Relaxed surfaces of CsPt2Bi2 (I4/mmm)

Miller indices refer to the conventional cell with roughly a = 4.8 Å, c = 13.6 Å. A slab's termination, or an adsorbate's site, needn't be the most stable one. Unless it was free, the lattice is the bulk crystal's, which may come from another functional.

A (103) slab (10 Bi, 5 Cs and 10 Pt atoms), relaxed in r2SCAN+rVV10 with the first 7 atoms held:
25
Lattice="4.8349 0 0 -2.4174 9.7288 0 0 0 30.8824" pbc="T T F"
Pt 2.417 6.484 13.024
Pt 0 4.682 14.636
Bi 0 2.051 15.32
Cs 0 8.645 15.441
Bi 2.417 5.511 15.563
Pt 2.417 2.88 16.247
Pt 0 1.078 17.858
Bi 0 3.469 9.044
Cs 2.417 6.48 8.996
Pt 2.417 2.341 9.098
Bi 0 9.407 9.427
Pt 0 0.88 9.864
Pt 0 8.031 11.851
Bi 0 5.379 12.061
Bi 2.417 9.184 12.241
Cs 2.417 2.446 12.417
Cs 0 5.115 18.466
Bi 2.417 8.106 18.642
Bi 2.417 2.183 18.821
Pt 0 9.259 19.031
Pt 2.417 6.681 21.019
Bi 0 7.883 21.455
Bi 2.417 4.092 21.838
Pt 0 5.221 21.784
Cs 0 1.082 21.886

A (001) slab (8 Bi, 4 Cs and 8 Pt atoms), relaxed in r2SCAN+rVV10 with the first 6 atoms held:
20
Lattice="6.8375 0 0 0 6.8375 0 0 0 29.3497" pbc="T T F"
Bi 0 0 12.676
Bi 3.419 3.419 12.676
Cs 3.419 0 14.675
Cs 0 3.419 14.675
Bi 0 0 16.673
Bi 3.419 3.419 16.673
Cs 0 0 8.433
Bi 3.419 0 10.19
Bi 0 3.419 10.19
Pt 1.706 1.706 11.436
Pt 5.131 1.706 11.436
Pt 1.706 5.131 11.436
Pt 5.131 5.131 11.436
Pt 1.713 1.713 17.914
Pt 5.125 1.713 17.914
Pt 1.713 5.125 17.914
Pt 5.125 5.125 17.914
Bi 3.419 0 19.159
Bi 0 3.419 19.159
Cs 3.419 3.419 20.917
